Relaxed structures from a DFT study of these cases:
- bulk polar (Pca21) Hf0.5Zr0.5O2; ordered alloy, stress-free
- bulk hcp Ru; stress-free
- a shorted capacitor of polar (Pca21) Hf0.5Zr0.5O2 (111) between Ru(0001) electrodes; 6 cation planes thick, ordered alloy, hcp Ru strained to fit the film, abrupt single-domain model

They can include metastable forms, forms that only their symmetry keeps from distorting, and reference structures, such as a clean host or a free molecule. Many lattices were held, and may come from another functional. Learned potentials proposed many of the starting structures, and made any amorphous part.

A periodic stack of film and electrode (12 Hf, 47 O, 42 Ru and 12 Zr atoms), relaxed in r2SCAN+rVV10 with its third lattice vector free:
113
Lattice="-3.4862 6.227 0 -7.2698 0 0 1.7151 1.4858 30.8" pbc="T T T"
Hf -8.947 3.217 0.155
O -3.52 1.993 0.488
O -9.031 5.38 0.918
O -6.932 2.935 0.961
O -0.64 0.392 1.706
O -4.59 3.762 1.922
O -6.808 6.222 2.065
O -1.859 3.2 2.256
Hf -3.558 2.043 2.737
O -5.471 1.165 2.769
Zr -7.276 2.095 2.88
Zr -8.668 5.275 2.982
Hf -5.166 5.342 3.069
O -6.939 4.113 3.502
O -1.757 1.212 3.8
O -3.219 5.105 3.875
O -4.104 2.542 4.625
O -8.064 5.85 4.952
O -6.819 2.127 5.063
O -5.349 5.321 5.207
O -1.688 3.314 5.669
Hf -7.011 4.146 5.726
Zr -3.498 4.218 5.821
Zr -1.41 1.172 5.89
Hf -5.149 1.244 6.027
O -3.156 6.235 6.417
O -3.208 1.058 6.811
O -5.217 3.32 6.772
O -7.6 4.686 7.607
O -0.766 1.779 7.85
O -2.995 4.288 8.036
O -5.322 1.16 8.196
O -5.168 5.422 8.547
Hf -3.271 6.3 8.626
Zr -6.962 6.337 8.8
Zr -4.849 3.301 8.87
Hf -1.337 3.396 8.937
O -3.111 2.145 9.375
O -6.666 3.15 9.757
O -0.284 0.553 10.518
O -4.237 3.943 10.77
O -6.498 6.342 10.915
O -1.536 3.459 11.046
O -5.144 1.326 11.454
Hf -3.203 2.195 11.554
Zr -6.955 2.248 11.686
Zr -8.319 5.425 11.818
Hf -4.811 5.512 11.94
O -6.548 4.258 12.353
O -1.464 1.403 12.601
O -2.87 5.404 12.734
O -3.904 2.861 13.297
O -7.594 6.108 13.704
O -6.54 2.221 13.824
O -4.983 5.561 14.109
O -1.306 3.596 14.292
Hf -6.688 4.328 14.546
Zr -1.016 1.364 14.726
Zr -3.18 4.311 14.666
Hf -4.842 1.424 14.756
O -2.694 6.398 15.319
O -2.915 1.799 15.382
O -5.001 3.441 15.446
Ru -3.06 1.474 17.415
Ru -7.242 5.012 17.427
Ru -9.345 6.72 17.364
Ru -0.53 2.407 17.455
Ru -5.175 3.31 17.469
Ru -2.504 4.144 17.516
Ru -4.598 5.921 17.487
Ru -4.699 1.743 19.441
Ru -2.063 2.634 19.514
Ru -6.739 3.555 19.51
Ru -4.093 4.426 19.517
Ru -1.481 5.322 19.517
Ru -6.149 6.197 19.486
Ru -3.521 7.105 19.491
Ru -3.153 1.459 21.584
Ru -0.511 2.354 21.599
Ru -5.172 3.23 21.587
Ru -2.548 4.134 21.604
Ru -7.206 5.032 21.602
Ru -4.592 5.921 21.597
Ru -9.236 6.814 21.587
Ru -4.696 1.74 23.734
Ru -2.059 2.635 23.723
Ru -6.738 3.529 23.735
Ru -4.114 4.411 23.714
Ru -1.486 5.317 23.745
Ru -6.15 6.188 23.734
Ru -3.508 7.091 23.748
Ru -3.12 1.468 25.814
Ru -5.182 3.24 25.815
Ru -2.558 4.129 25.807
Ru -4.568 5.898 25.835
Ru -0.527 2.334 25.865
Ru -7.227 4.999 25.866
Ru -1.97 6.799 25.896
Ru -2.057 2.617 27.836
Ru -4.078 4.418 27.805
Ru -6.118 6.167 27.816
Ru -4.59 1.842 27.86
Ru -6.72 3.463 27.88
Ru -1.538 5.292 27.925
Ru -3.596 7.05 27.959
O -6.094 5.919 29.781
O 0.637 3.095 29.929
O -3.935 2.539 29.976
O -1.571 5.658 30.033
O -3.746 6.813 30.326
Zr -3.479 4.654 30.681
Zr -5.626 7.683 30.718
Hf -1.817 7.66 30.654
